Relaxed structures from a DFT study of an O vacancy near the interface of monoclinic HfO2(001) on amorphous SiO2

They can include metastable forms and reference structures, such as a clean host or a free molecule. Learned potentials proposed many of the starting structures, and made any amorphous part.

A periodic cell (Hf50O177Si39, charge -1, net moment 1 μB), relaxed in HSE06:
266
Lattice="11.4649 0 0 0.1224 11.5557 0 0 0 26.6217" pbc="T T T"
O 10.5 1.844 0.121
O 0.525 4.09 0.064
O 2.88 8.651 0.103
O 7.939 8.841 0.11
O 3.453 11.334 0.095
O 1.179 6.745 0.219
O 6.17 4.158 0.316
O 2.784 2.306 0.521
O 9.624 5.307 0.517
O 0.589 9.316 0.517
O 7.454 0.267 0.633
Hf 5.688 11.414 0.69
O 5.454 7.021 0.771
Hf 3.545 6.788 0.965
Hf 10.001 9.018 0.981
Hf 0.788 2.237 1.232
Hf 7.766 4.489 1.262
Hf 9.128 0.789 1.418
Hf 4.735 3.198 1.393
Hf 0.132 5.593 1.591
Hf 2.412 10.106 1.562
Hf 6.825 7.995 1.684
O 1.201 0.319 1.784
O 8.32 2.687 1.822
O 3.626 4.905 1.764
O 5.86 9.734 1.891
O 10.633 7.356 2.009
O 5.476 1.454 2.361
O 10.136 10.691 2.411
O 7.751 6.17 2.472
O 0.917 3.78 2.55
O 3.294 8.361 2.575
O 10.83 1.748 2.746
O 8.623 8.669 2.722
O 6.311 4.019 2.833
O 1.688 6.272 2.822
O 3.868 10.967 2.782
O 3.555 2.857 3.23
O 10.333 5.118 3.229
O 8.155 0.56 3.294
O 1.261 9.741 3.278
O 5.899 7.584 3.499
Hf 0.225 0.005 3.665
Hf 7.159 2.296 3.698
Hf 2.632 4.62 3.704
Hf 9.502 6.972 3.719
Hf 4.848 9.352 3.753
Hf 3.983 1.057 4.037
Hf 1.783 7.932 4.142
Hf 8.68 10.3 4.11
Hf 10.872 3.355 4.168
Hf 6.328 5.69 4.186
O 1.95 0.792 4.41
O 8.87 3.044 4.508
O 4.334 5.389 4.482
O 6.668 10.032 4.457
O 11.24 7.556 4.567
O 5.876 1.318 5.033
O 1.324 3.638 5.107
O 8.233 5.931 5.121
O 10.561 10.556 5.051
O 3.66 8.251 5.164
O 11.17 1.468 5.338
O 4.394 10.722 5.348
O 6.623 3.779 5.388
O 2.084 6.076 5.419
O 8.971 8.383 5.372
O 3.612 2.045 5.902
O 1.38 8.963 5.926
O 8.297 11.288 5.931
O 10.516 4.38 5.963
O 5.973 6.585 6.054
Hf 1.611 1.735 6.293
Hf 6.298 10.952 6.302
Hf 8.498 4.052 6.357
Hf 3.946 6.351 6.388
Hf 10.87 8.612 6.351
Hf 9.923 0.414 6.722
Hf 5.336 2.748 6.724
Hf 0.794 5.06 6.804
Hf 7.719 7.34 6.803
Hf 3.128 9.648 6.756
O 2.156 11.437 7.033
O 8.979 2.226 7.12
O 4.388 4.53 7.145
O 6.729 9.112 7.095
O 11.341 6.852 7.24
O 10.9 10.267 7.643
O 6.226 1.042 7.65
O 1.673 3.345 7.718
O 8.594 5.644 7.772
O 4.023 7.947 7.769
O 0.126 1.283 7.944
O 4.807 10.507 7.928
O 7.04 3.616 7.995
O 9.376 8.179 8.029
O 2.474 5.904 8.05
O 8.858 0.079 8.522
O 4.302 2.427 8.531
O 2.042 9.296 8.517
O 11.186 4.704 8.622
O 6.691 7.024 8.681
Hf 7.933 1.868 8.908
Hf 5.688 8.795 8.949
Hf 1.119 11.112 8.878
Hf 3.352 4.2 8.992
Hf 10.254 6.503 9.082
Hf 4.728 0.592 9.287
Hf 0.19 2.889 9.387
Hf 9.407 9.818 9.363
Hf 7.124 5.196 9.457
Hf 2.52 7.545 9.477
O 2.733 0.261 9.65
O 7.415 9.534 9.706
O 9.664 2.452 9.836
O 5.117 4.877 9.873
O 0.558 7.083 9.932
O 6.614 0.837 10.24
O 11.296 10.125 10.191
O 2.056 3.174 10.316
O 8.99 5.372 10.395
O 4.459 7.729 10.395
O 0.502 0.987 10.54
O 7.368 3.282 10.536
O 5.163 10.219 10.512
O 2.863 5.59 10.662
O 9.727 7.905 10.723
O 4.346 1.616 11.048
O 2.145 8.795 11.126
O 9.008 10.908 11.13
O 11.288 3.85 11.26
Hf 2.36 1.206 11.535
O 6.738 6.093 11.513
Hf 9.246 3.588 11.598
Hf 7.085 10.445 11.599
Hf 4.732 5.885 11.664
Hf 0.15 8.214 11.731
Hf 6.16 2.178 11.813
Hf 10.801 11.5 11.816
Hf 3.9 9.444 11.918
Hf 1.593 4.563 12.073
O 7.532 8.732 12.345
O 3.033 11.11 12.307
Hf 8.428 7.009 12.389
O 5.043 3.843 12.51
O 1.487 6.846 12.616
O 9.676 1.633 12.687
O 11.047 9.804 12.704
O 7.254 0.635 12.819
O 2.597 2.871 12.867
O 7.67 3.013 13.043
O 4.041 7.667 13
O 0.711 0.624 13.144
O 9.354 4.932 13.077
O 5.479 10.489 13.091
O 10.497 7.046 13.178
O 3.306 5.363 13.306
O 4.829 1.562 13.549
Si 8.324 1.629 13.62
Si 4.056 3.075 13.6
Si 2.751 6.861 13.624
O 0.469 4.743 13.661
Si 10.589 5.557 13.941
Si 5.111 0.047 14.262
O 1.638 9.809 14.267
O 8.054 6.923 14.352
Si 0.849 11.262 14.468
O 3.998 3.426 15.109
O 2.352 7.417 15.089
O 10.819 10.976 15.067
O 3.968 11.085 15.082
O 8.4 1.488 15.2
O 6.234 0.266 15.358
O 10.4 5.371 15.535
Si 1.665 8.814 15.559
O 9.019 9.04 15.576
O 1.534 0.416 15.691
Si 8.197 7.641 15.774
O 0.128 8.648 16.001
Si 10.383 9.746 16.038
Si 6.942 1.546 16.178
Si 2.934 11.172 16.301
O 6.741 7.905 16.39
Si 4.615 3.556 16.648
O 4.563 5.231 16.699
O 2.501 9.639 16.681
O 8.929 6.799 16.976
Si 10.188 5.802 17.076
O 3.226 3.081 17.479
O 10.232 10.296 17.534
O 3.385 0.401 17.568
O 11.502 6.571 17.609
O 4.518 7.763 17.624
O 7.207 0.809 17.655
Si 6.025 8.358 17.752
O 6.231 9.941 17.842
Si 4.107 6.205 17.878
O 2.533 6.112 18.149
O 9.976 4.616 18.199
Si 2.958 1.771 18.345
Si 6.964 11.143 18.643
O 1.393 1.629 18.717
Si 1.107 6.388 18.794
O 6.6 7.725 19.149
Si 9.966 10.584 19.087
O 4.901 5.709 19.207
O 8.37 10.673 19.343
O 10.617 0.379 19.496
O 3.875 1.825 19.67
Si 10.661 4.358 19.675
O 0.599 5.163 19.719
O 1.192 7.722 19.675
O 5.874 11.47 19.798
Si 0.292 1.444 19.876
O 10.958 2.827 20.036
Si 6.069 6.464 20.003
O 10.634 9.402 19.984
O 7.304 5.478 20.291
Si 0.62 8.935 20.528
O 1.723 10.13 20.463
Si 4.736 0.85 20.613
O 9.727 4.882 20.891
O 1.087 0.992 21.239
O 5.408 6.852 21.449
O 3.611 0.022 21.487
O 5.744 1.751 21.491
Si 8.261 5.034 21.507
Si 2.14 11.247 21.571
O 5.171 4.229 21.991
O 7.689 3.616 22.11
O 0.486 8.494 22.087
Si 6.191 3.023 22.343
Si 5 5.741 22.546
O 8.257 6.21 22.649
O 1.715 10.606 23.027
O 3.519 5.863 23.122
Si 0.741 9.345 23.429
O 5.976 5.883 23.831
O 6.038 2.488 23.879
Si 7.383 6.628 23.96
O 10.787 9.831 24.005
O 7.121 8.19 24.246
O 10.122 0.716 24.355
O 11.235 2.992 24.43
O 1.712 4.675 24.379
O 8.28 10.428 24.514
O 3.522 1.446 24.593
Si 3.218 5.188 24.568
O 1.341 8.413 24.606
O 10.717 5.508 24.764
Si 9.803 10.783 24.827
Si 4.803 2.442 24.894
O 4.142 3.904 24.938
Si 0.333 4.364 25.076
Si 11.094 1.623 25.222
O 8.15 6.04 25.265
Si 7.275 9.422 25.3
O 1.13 1.086 25.688
O 3.444 6.223 25.728
O 5.946 10.204 25.725
Si 9.678 6.219 25.767
Si 2.768 1.105 25.987
O 10.139 7.721 26.017
Si 1.384 8.223 26.202
O 5.211 1.838 26.364
O 9.964 10.778 26.445

A periodic cell (Hf50O177Si39, charge -2), relaxed in HSE06:
266
Lattice="11.4649 0 0 0.1224 11.5557 0 0 0 26.6217" pbc="T T T"
O 10.501 1.824 0.124
O 0.51 4.074 0.071
O 2.901 8.634 0.117
O 7.937 8.815 0.1
O 3.456 11.316 0.096
O 1.204 6.723 0.222
O 6.181 4.137 0.318
O 2.787 2.29 0.524
O 9.594 5.294 0.485
O 0.599 9.288 0.524
O 7.461 0.241 0.64
Hf 5.694 11.393 0.69
O 5.473 6.993 0.76
Hf 3.564 6.763 0.95
Hf 10.005 8.993 0.973
Hf 0.79 2.215 1.235
Hf 7.775 4.463 1.269
Hf 9.137 0.763 1.423
Hf 4.745 3.176 1.399
Hf 0.137 5.573 1.589
Hf 2.423 10.086 1.573
Hf 6.834 7.972 1.683
O 1.208 0.298 1.784
O 8.326 2.66 1.823
O 3.633 4.887 1.759
O 5.861 9.707 1.882
O 10.634 7.33 1.996
O 5.483 1.429 2.361
O 10.145 10.665 2.412
O 7.756 6.146 2.473
O 0.924 3.756 2.552
O 3.302 8.33 2.58
O 10.836 1.724 2.745
O 8.631 8.646 2.712
O 6.314 3.993 2.835
O 1.682 6.244 2.828
O 3.879 10.945 2.783
O 3.567 2.838 3.231
O 10.334 5.093 3.214
O 8.168 0.538 3.298
O 1.275 9.722 3.284
O 5.905 7.561 3.494
Hf 7.171 2.274 3.704
Hf 2.639 4.6 3.708
Hf 9.509 6.95 3.716
Hf 0.357 11.541 3.669
Hf 4.857 9.328 3.756
Hf 3.996 1.036 4.043
Hf 1.797 7.907 4.148
Hf 8.691 10.275 4.112
Hf 10.883 3.335 4.171
Hf 6.336 5.666 4.19
O 1.962 0.774 4.407
O 6.678 10.01 4.449
O 8.881 3.031 4.498
O 4.343 5.362 4.484
O 11.249 7.537 4.556
O 5.889 1.296 5.031
O 10.575 10.534 5.049
O 1.339 3.618 5.107
O 8.244 5.911 5.114
O 3.676 8.23 5.167
O 11.182 1.45 5.329
O 4.406 10.703 5.343
O 6.635 3.757 5.388
O 2.1 6.058 5.42
O 8.98 8.362 5.36
O 3.627 2.025 5.906
O 1.394 8.937 5.926
O 8.31 11.255 5.931
O 10.531 4.36 5.958
O 5.984 6.561 6.051
Hf 1.622 1.715 6.296
Hf 10.881 8.591 6.349
Hf 6.309 10.93 6.305
Hf 8.509 4.034 6.361
Hf 3.958 6.328 6.399
Hf 9.937 0.392 6.726
Hf 5.352 2.728 6.736
Hf 0.811 5.039 6.815
Hf 7.731 7.317 6.804
Hf 3.143 9.625 6.762
O 2.173 11.415 7.022
O 8.98 2.198 7.095
O 6.736 9.086 7.085
O 4.413 4.513 7.158
O 11.359 6.833 7.229
O 6.24 1.019 7.643
O 10.919 10.241 7.64
O 1.697 3.32 7.722
O 8.608 5.626 7.758
O 4.042 7.923 7.772
O 0.144 1.262 7.924
O 4.822 10.488 7.92
O 7.053 3.599 7.992
O 9.39 8.159 8.009
O 2.493 5.879 8.058
O 8.882 0.061 8.517
O 4.332 2.412 8.547
O 2.068 9.279 8.519
O 11.21 4.69 8.612
O 6.701 7 8.677
Hf 7.951 1.849 8.905
Hf 1.143 11.1 8.878
Hf 3.38 4.185 9.016
Hf 5.699 8.772 8.95
Hf 10.271 6.489 9.081
Hf 4.746 0.569 9.301
Hf 0.225 2.874 9.389
Hf 9.438 9.79 9.366
Hf 7.128 5.178 9.474
Hf 2.535 7.527 9.5
O 2.753 0.255 9.641
O 7.437 9.514 9.684
O 9.69 2.457 9.786
O 5.132 4.838 9.914
O 0.576 7.066 9.923
O 6.635 0.824 10.226
O 11.328 10.111 10.185
O 2.1 3.148 10.329
O 9.006 5.358 10.366
O 4.48 7.707 10.41
O 0.519 0.971 10.512
O 7.396 3.261 10.525
O 5.179 10.196 10.487
O 2.889 5.573 10.683
O 9.75 7.898 10.694
O 4.38 1.574 11.085
O 2.158 8.772 11.128
O 9.042 10.884 11.113
O 11.329 3.827 11.233
O 6.745 6.067 11.523
Hf 2.37 1.195 11.552
Hf 9.29 3.58 11.564
Hf 7.111 10.428 11.57
Hf 4.733 5.865 11.723
Hf 0.159 8.19 11.741
Hf 6.181 2.176 11.82
Hf 10.839 11.474 11.814
Hf 3.922 9.427 11.924
Hf 1.655 4.524 12.121
O 7.556 8.721 12.335
O 3.055 11.091 12.288
Hf 8.424 6.986 12.425
O 9.712 1.645 12.611
O 5.065 3.81 12.585
O 1.488 6.825 12.619
O 11.063 9.785 12.704
O 7.316 0.633 12.759
O 2.686 2.816 12.898
O 7.708 3.023 13.025
O 9.362 4.925 13.032
O 4.029 7.668 13.029
O 5.501 10.462 13.025
O 0.756 0.678 13.087
O 10.495 7.03 13.167
O 3.302 5.389 13.346
Si 8.37 1.643 13.553
O 0.445 4.703 13.607
O 5.023 1.516 13.653
Si 4.134 2.979 13.7
Si 2.717 6.892 13.681
Si 10.589 5.535 13.916
O 1.671 9.938 14.262
Si 5.445 11.502 14.29
O 8.046 6.84 14.357
Si 0.923 11.393 14.478
O 8.486 1.48 15.12
O 2.233 7.553 15.069
O 10.897 11.194 15.084
O 4.041 3.317 15.211
O 4.205 11.104 15.2
O 6.756 11.333 15.166
O 10.385 5.313 15.493
O 9.089 8.921 15.493
O 1.73 0.573 15.59
Si 1.554 8.967 15.578
Si 8.267 7.575 15.778
Si 8.019 0.123 16.027
O 11.498 8.934 16.018
Si 10.131 10.06 16.081
Si 2.823 4.134 16.164
Si 3.039 11.257 16.295
O 6.806 7.828 16.405
O 3.884 5.469 16.459
O 2.499 9.761 16.664
Si 10.282 5.762 17.039
O 9.009 6.747 16.987
O 7.348 0.627 17.488
O 0.202 6.47 17.478
O 3.452 0.525 17.559
O 3.135 3.228 17.583
O 4.554 7.811 17.62
O 10.255 10.196 17.729
Si 4.029 6.274 17.806
Si 6.087 8.302 17.753
O 6.326 9.873 17.877
O 10.05 4.609 18.198
Si 2.956 1.866 18.347
O 2.634 6.342 18.6
Si 6.993 11.134 18.631
O 1.409 1.554 18.737
O 5.097 5.561 18.819
Si 1.077 6.477 18.831
O 6.655 7.64 19.142
Si 9.924 10.659 19.216
O 10.557 0.494 19.526
O 8.326 10.754 19.487
O 5.697 0.02 19.645
O 0.838 7.867 19.569
O 3.852 1.929 19.703
Si 10.696 4.39 19.691
O 0.565 5.284 19.79
Si 6.07 6.312 19.841
Si 0.313 1.464 19.901
O 11.076 2.892 20.086
O 7.274 5.337 20.258
O 10.525 9.613 20.307
O 1.708 10.13 20.486
Si 4.72 0.894 20.562
Si 0.526 9.014 20.594
O 9.71 4.851 20.892
O 5.254 6.665 21.224
O 1.086 0.99 21.276
O 3.623 0.026 21.439
O 5.784 1.684 21.492
Si 8.245 4.994 21.487
Si 2.155 11.252 21.571
O 5.136 4.122 22
O 0.548 8.465 22.127
O 7.686 3.597 22.155
Si 6.201 2.96 22.351
Si 4.952 5.665 22.444
O 8.239 6.226 22.573
O 1.763 10.605 23.044
O 3.497 5.803 23.088
Si 0.794 9.341 23.448
O 5.954 5.919 23.697
O 6.051 2.427 23.89
Si 7.37 6.632 23.885
O 10.838 9.827 24.031
O 7.108 8.186 24.222
O 10.121 0.702 24.36
O 11.231 2.979 24.436
O 1.732 4.633 24.411
O 8.306 10.395 24.508
O 3.521 1.434 24.599
Si 3.238 5.162 24.555
O 1.385 8.402 24.623
O 10.733 5.498 24.756
Si 9.824 10.762 24.829
Si 4.812 2.417 24.897
O 4.176 3.889 24.935
Si 0.336 4.348 25.08
Si 11.095 1.608 25.225
O 8.149 6.028 25.18
Si 7.281 9.403 25.288
O 1.131 1.073 25.692
O 3.47 6.213 25.703
Si 9.66 6.203 25.733
O 5.959 10.198 25.714
Si 2.769 1.089 25.991
O 10.131 7.7 26.006
Si 1.407 8.205 26.213
O 5.214 1.817 26.372
O 9.973 10.759 26.45

A periodic cell (Hf50O177Si39, charge -2), relaxed in HSE06:
266
Lattice="11.4649 0 0 0.1224 11.5557 0 0 0 26.6217" pbc="T T T"
O 10.495 1.824 0.119
O 0.506 4.074 0.067
O 2.896 8.637 0.12
O 7.934 8.811 0.096
O 3.452 11.316 0.098
O 1.203 6.723 0.223
O 6.177 4.137 0.319
O 2.78 2.29 0.523
O 9.591 5.296 0.483
O 0.593 9.289 0.528
O 7.458 0.244 0.633
Hf 5.693 11.39 0.682
O 5.467 6.995 0.761
Hf 3.558 6.764 0.946
Hf 9.999 8.995 0.973
Hf 0.783 2.217 1.232
Hf 7.771 4.467 1.269
Hf 9.131 0.767 1.421
Hf 4.739 3.178 1.401
Hf 0.128 5.575 1.587
Hf 2.416 10.089 1.576
Hf 6.827 7.977 1.683
O 1.2 0.301 1.784
O 8.322 2.665 1.825
O 3.624 4.888 1.753
O 5.854 9.713 1.881
O 10.628 7.334 1.998
O 5.478 1.43 2.367
O 10.137 10.669 2.411
O 0.914 3.762 2.543
O 7.748 6.152 2.471
O 3.294 8.333 2.583
O 10.828 1.727 2.742
O 8.623 8.652 2.712
O 6.309 3.997 2.836
O 1.672 6.25 2.825
O 3.869 10.947 2.788
O 3.559 2.843 3.227
O 10.32 5.096 3.208
O 8.157 0.542 3.293
O 1.262 9.726 3.283
O 5.902 7.57 3.496
Hf 7.162 2.277 3.704
Hf 2.633 4.608 3.701
Hf 9.502 6.956 3.718
Hf 0.344 11.545 3.67
Hf 4.851 9.335 3.759
Hf 3.986 1.042 4.041
Hf 1.789 7.914 4.148
Hf 8.679 10.281 4.115
Hf 10.873 3.34 4.164
Hf 6.33 5.673 4.189
O 1.952 0.777 4.404
O 8.872 3.024 4.507
O 4.334 5.379 4.474
O 6.666 10.024 4.452
O 11.241 7.54 4.562
O 5.881 1.303 5.042
O 1.326 3.63 5.089
O 8.235 5.922 5.114
O 10.562 10.544 5.054
O 3.667 8.241 5.169
O 11.17 1.46 5.333
O 4.396 10.713 5.348
O 6.628 3.765 5.388
O 2.093 6.071 5.412
O 8.972 8.375 5.358
O 3.616 2.033 5.894
O 10.518 4.379 5.941
O 1.387 8.958 5.924
O 8.294 11.277 5.927
O 5.974 6.57 6.049
Hf 1.613 1.724 6.287
Hf 10.871 8.61 6.349
Hf 6.295 10.95 6.312
Hf 8.502 4.031 6.363
Hf 3.95 6.344 6.393
Hf 9.909 0.413 6.74
Hf 5.339 2.735 6.733
Hf 0.797 5.054 6.794
Hf 7.721 7.328 6.804
Hf 3.136 9.642 6.766
O 2.173 11.435 7.038
O 8.973 2.219 7.131
O 4.389 4.516 7.129
O 6.725 9.103 7.076
O 11.369 6.859 7.24
O 6.227 1.032 7.673
O 1.671 3.336 7.683
O 10.902 10.259 7.65
O 8.598 5.628 7.757
O 4.032 7.941 7.773
O 0.129 1.266 7.928
O 4.812 10.514 7.931
O 7.034 3.6 7.993
O 2.485 5.895 8.047
O 9.384 8.164 8.002
O 8.849 0.075 8.519
O 4.303 2.425 8.529
O 2.053 9.294 8.523
O 11.176 4.694 8.575
O 6.703 7.022 8.667
Hf 5.709 8.803 8.941
Hf 1.15 11.124 8.893
Hf 7.893 1.858 8.957
Hf 3.367 4.198 8.989
Hf 10.269 6.501 9.076
Hf 4.734 0.602 9.338
Hf 0.168 2.877 9.345
Hf 7.144 5.173 9.448
Hf 9.451 9.811 9.357
Hf 2.531 7.547 9.492
O 2.742 0.28 9.68
O 7.444 9.532 9.676
O 9.648 2.44 9.81
O 5.126 4.911 9.845
O 0.595 7.007 9.96
O 11.354 10.12 10.196
O 6.581 0.848 10.312
O 2.018 3.209 10.257
O 9 5.389 10.37
O 4.49 7.736 10.397
O 0.514 1.01 10.53
O 5.174 10.215 10.495
O 7.351 3.291 10.556
O 2.905 5.607 10.667
O 9.789 7.923 10.67
O 4.315 1.702 11.071
O 2.162 8.78 11.133
O 9.075 10.898 11.082
O 11.236 3.891 11.164
O 6.759 6.118 11.477
Hf 2.367 1.262 11.585
Hf 9.195 3.567 11.569
Hf 4.786 5.955 11.609
Hf 7.141 10.429 11.574
Hf 0.166 8.228 11.735
Hf 10.846 11.502 11.824
Hf 1.467 4.637 11.929
Hf 3.934 9.468 11.945
Hf 6.052 2.119 12.043
O 7.66 8.73 12.315
O 3.117 11.153 12.293
Hf 8.463 6.986 12.405
O 9.754 1.682 12.631
O 5.042 3.949 12.577
O 1.51 6.812 12.606
O 11.067 9.806 12.717
O 7.437 0.556 12.761
O 2.565 3.055 12.775
O 9.344 4.918 13.034
O 4.018 7.622 13.003
O 5.558 10.286 13.05
O 0.802 0.676 13.099
O 7.697 2.982 13.067
O 10.518 7.017 13.139
O 3.287 5.36 13.44
Si 8.404 1.607 13.569
Si 3.79 3.752 13.631
O 0.443 4.71 13.573
O 5.191 1.288 13.653
Si 2.708 6.905 13.685
Si 10.583 5.521 13.908
O 1.717 9.893 14.244
O 8.079 6.843 14.342
Si 5.553 11.367 14.31
Si 1.005 11.374 14.481
O 8.517 1.431 15.136
O 3.973 3.331 15.114
O 2.241 7.516 15.084
O 10.998 11.191 15.131
O 6.894 11.124 15.153
O 4.343 10.929 15.268
O 10.408 5.302 15.489
O 9.12 8.914 15.509
O 1.878 0.528 15.55
Si 1.569 8.942 15.58
Si 8.294 7.569 15.769
Si 8.086 0.057 16.027
O 11.514 8.895 15.998
Si 10.172 10.055 16.096
Si 2.811 4.053 16.244
Si 3.14 11.176 16.292
O 6.826 7.803 16.393
O 3.86 5.412 16.482
O 2.511 9.714 16.671
Si 10.301 5.748 17.037
O 9.027 6.73 16.98
O 7.375 0.558 17.471
O 0.224 6.452 17.478
O 3.512 0.423 17.589
O 3.268 3.113 17.568
O 4.576 7.759 17.613
Si 6.11 8.255 17.75
Si 4.036 6.232 17.82
O 10.327 10.15 17.75
O 6.338 9.822 17.911
O 10.07 4.595 18.198
Si 3.018 1.771 18.354
O 2.649 6.313 18.624
Si 7.026 11.087 18.634
O 1.455 1.518 18.715
O 5.106 5.508 18.821
Si 1.089 6.466 18.837
O 6.682 7.576 19.127
Si 9.969 10.637 19.221
O 10.593 0.482 19.52
O 8.369 10.719 19.481
O 0.856 7.864 19.561
O 3.883 1.863 19.724
Si 10.715 4.37 19.689
O 5.875 11.542 19.668
O 0.566 5.288 19.806
Si 6.088 6.259 19.836
Si 0.359 1.442 19.884
O 11.134 2.877 20.062
O 7.286 5.281 20.262
O 10.563 9.614 20.336
O 1.753 10.104 20.494
Si 4.766 0.846 20.587
Si 0.56 9.001 20.603
O 9.722 4.8 20.897
O 5.27 6.629 21.214
O 1.138 0.973 21.259
O 5.817 1.652 21.516
Si 8.26 4.96 21.495
O 3.79 11.537 21.468
Si 2.192 11.229 21.578
O 5.149 4.093 22.008
O 0.58 8.445 22.133
O 7.702 3.574 22.183
Si 6.217 2.936 22.369
Si 4.962 5.639 22.441
O 8.247 6.207 22.565
O 1.774 10.598 23.05
O 3.506 5.786 23.081
Si 0.802 9.335 23.45
O 5.962 5.906 23.692
O 6.057 2.415 23.909
Si 7.376 6.623 23.876
O 10.842 9.823 24.02
O 7.112 8.178 24.213
O 10.121 0.697 24.355
O 11.229 2.978 24.432
O 1.732 4.632 24.409
O 8.309 10.385 24.501
O 3.519 1.433 24.602
Si 3.239 5.16 24.553
O 1.385 8.399 24.63
O 10.734 5.5 24.754
Si 9.827 10.756 24.822
Si 4.81 2.414 24.905
O 4.177 3.887 24.94
Si 0.335 4.347 25.076
Si 11.091 1.606 25.221
O 8.152 6.024 25.174
Si 7.282 9.395 25.28
O 1.126 1.071 25.69
O 3.469 6.216 25.697
Si 9.661 6.203 25.73
O 5.961 10.193 25.708
Si 2.764 1.088 25.993
O 10.131 7.7 26.005
Si 1.402 8.206 26.218
O 5.207 1.815 26.38
O 9.972 10.755 26.443
